Relaxed surfaces of TaPtNi2 (I4/mmm)

Miller indices refer to the conventional cell with roughly a = 3.9 Å, c = 7.1 Å. A slab's termination, or an adsorbate's site, needn't be the most stable one. Unless it was free, the lattice is the bulk crystal's, which may come from another functional.

A (001) slab (8 Ni, 4 Pt and 4 Ta atoms), relaxed in r2SCAN with the first 8 atoms held:
16
Lattice="3.7736 0 0 0 3.7736 0 0 0 27.9693" pbc="T T F"
Ni 1.887 0 11.184
Ni 0 1.887 11.184
Pt 0 0 13.051
Ta 1.887 1.887 13.051
Ni 1.887 0 14.918
Ni 0 1.887 14.918
Ta 0 0 16.785
Pt 1.887 1.887 16.785
Ni 1.887 0 7.581
Ni 0 1.887 7.581
Ta 0 0 9.324
Pt 1.887 1.887 9.259
Ni 1.887 0 18.666
Ni 0 1.887 18.666
Pt 0 0 20.461
Ta 1.887 1.887 20.53
